Relaxed structures: Fm-3m NaF(100) on Fd-3m C(100)

5 cells of NaF(100) on 8 of C(100), with [031] along [001]; the film is strained by −1.0% and −1.0% in the plane and +0.6% along its normal. The learned potential PET-MAD placed the film on the substrate, for up to three pairs of terminations. DFT then relaxed up to 6 Å on each side of the interface, with the rest of the substrate held and the rest of the film rigid, and the same atoms of each slab alone.

The strained slab of Fm-3m NaF(100) alone (40 F and 40 Na atoms), relaxed in r2SCAN+rVV10:
80
Lattice="5.0329 5.0329 0 -5.0329 5.0329 0 0 0 30.24" pbc="T T F"
Na -0.383 0.997 7.096
F 1.63 2.003 7.079
F -1.39 3.009 7.082
Na 0.623 4.016 7.098
Na -2.396 5.021 7.097
F 2.637 5.022 7.081
F -0.383 6.028 7.08
Na 1.629 7.034 7.096
Na -1.39 8.042 7.097
F 0.623 9.048 7.08
F -0.383 0.996 9.389
Na 1.629 2.003 9.385
Na -1.391 3.008 9.388
F 0.622 4.015 9.39
F -2.397 5.023 9.389
Na 2.636 5.02 9.385
Na -0.385 6.028 9.386
F 1.629 7.035 9.389
F -1.391 8.041 9.389
Na 0.622 9.047 9.385
Na -0.381 0.999 11.686
F 1.631 2.005 11.688
F -1.388 3.011 11.687
Na 0.625 4.018 11.688
Na -2.396 5.025 11.688
F 2.639 5.025 11.687
F -0.382 6.031 11.688
Na 1.632 7.038 11.688
Na -1.389 8.045 11.688
F 0.625 9.051 11.687
F -0.381 0.997 13.985
Na 1.632 2.004 13.985
Na -1.387 3.01 13.985
F 0.626 4.017 13.985
F -2.394 5.024 13.985
Na 2.639 5.024 13.985
Na -0.381 6.03 13.985
F 1.632 7.037 13.985
F -1.387 8.043 13.985
Na 0.626 9.05 13.985
Na -0.381 0.997 16.271
F 1.632 2.004 16.271
F -1.387 3.01 16.271
Na 0.626 4.017 16.271
Na -2.394 5.024 16.271
F 2.639 5.024 16.271
F -0.381 6.03 16.271
Na 1.632 7.037 16.271
Na -1.387 8.043 16.271
F 0.626 9.05 16.271
F -0.381 0.997 18.558
Na 1.632 2.004 18.558
Na -1.387 3.01 18.558
F 0.626 4.017 18.558
F -2.394 5.024 18.558
Na 2.639 5.024 18.558
Na -0.381 6.03 18.558
F 1.632 7.037 18.558
F -1.387 8.043 18.558
Na 0.626 9.05 18.558
Na -0.375 1 20.86
F 1.639 2.007 20.852
F -1.381 3.014 20.852
Na 0.631 4.02 20.86
Na -2.389 5.027 20.86
F 2.646 5.027 20.852
F -0.374 6.034 20.852
Na 1.638 7.04 20.86
Na -1.382 8.047 20.86
F 0.632 9.053 20.852
Na 1.632 2.002 23.141
Na -1.388 3.008 23.141
Na 2.639 5.021 23.141
Na -0.381 6.028 23.141
Na 0.626 9.048 23.141
F -0.38 0.996 23.178
F 0.626 4.015 23.178
F -2.393 5.022 23.178
F 1.633 7.035 23.178
F -1.387 8.041 23.178
